Relaxed structures: In0.375Ga0.625As/In0.25Al0.75As on In0.25Al0.75As(001)

Each layer is strained to the substrate's lattice, and an alloy is one quasirandom cell.

A superlattice of the two layers (Al17As48Ga15In16), relaxed in r2SCAN:
96
Lattice="8.1614 0 0 0 8.1614 0 0 0 34.8632" pbc="T T T"
Ga 4.114 4.115 0.747
Ga 8.128 4.126 0.703
Ga 4.12 8.117 0.727
In 8.136 8.134 0.751
As 2.034 4.169 2.069
As 6.129 4.17 2.144
As 2.158 8.067 2.182
As 6.012 8.065 2.256
In 2.083 2.075 3.628
Ga 2.077 6.079 3.617
In 6.084 2.073 3.68
Ga 6.089 6.079 3.669
As 0.014 6.115 4.985
As 4.07 6.009 5.105
As 0.017 2.03 5.171
As 4.067 2.144 5.292
In 0.008 4.122 6.677
Ga 4.076 4.12 6.688
In 0.008 8.106 6.681
In 4.076 8.114 6.682
As 2.144 4.101 8.183
As 6.021 4.101 8.174
As 2.041 8.154 8.295
As 6.123 8.154 8.286
Ga 2.075 2.079 9.611
Ga 6.089 2.079 9.61
Ga 2.074 6.095 9.607
Ga 6.089 6.095 9.607
As 0.004 6.018 10.915
As 0.004 2.154 10.96
As 4.079 6.128 11.019
As 4.079 2.036 11.066
Ga 0.008 4.118 12.429
Ga 4.075 4.113 12.411
In 0.011 8.139 12.417
Ga 4.076 8.128 12.453
As 2.06 4.166 13.818
As 6.105 4.169 13.783
As 2.131 8.072 13.933
As 6.035 8.069 13.9
In 6.08 2.076 15.326
Ga 6.085 6.08 15.314
In 2.087 2.075 15.381
Ga 2.081 6.081 15.359
As 8.138 6.015 16.684
As 4.111 6.093 16.814
As 8.139 2.141 16.873
As 4.111 2.047 17.008
In 8.112 8.11 18.249
Al 4.117 4.113 18.3
Al 8.118 4.122 18.258
Al 4.125 8.116 18.271
As 2.025 4.114 19.57
As 2.132 8.132 19.645
As 6.128 4.099 19.752
As 6.025 8.148 19.828
In 2.047 2.061 21.172
Al 6.107 2.056 21.187
In 2.049 6.103 21.233
Al 6.109 6.108 21.19
As 4.172 2.049 22.699
As 8.064 2.041 22.681
As 4.199 6.111 22.7
As 8.041 6.122 22.682
Al 4.121 4.089 24.063
Al 8.11 4.09 24.062
Al 4.124 8.152 24.064
Al 8.114 8.153 24.062
As 2.045 4.176 25.366
As 2.037 8.067 25.383
As 6.12 0.002 25.514
As 6.105 4.078 25.498
In 2.058 2.049 26.885
Al 6.105 2.05 26.883
Al 2.054 6.11 26.875
Al 6.107 6.111 26.884
As 8.15 6.028 28.238
As 8.049 2.133 28.322
As 4.093 6.13 28.311
As 4.195 2.03 28.394
Al 4.123 4.094 29.721
Al 8.103 4.097 29.751
Al 4.134 8.148 29.762
In 8.099 8.144 29.772
As 2.047 4.066 31.004
As 2.14 0.017 31.136
As 6.093 4.09 31.221
As 6.011 8.159 31.354
In 2.079 6.081 32.639
In 2.078 2.085 32.695
Al 6.085 2.08 32.697
Al 6.087 6.087 32.672
As 8.065 2.134 34.14
As 8.074 6.042 34.069
As 4.173 6.1 34.181
As 4.18 2.053 34.255
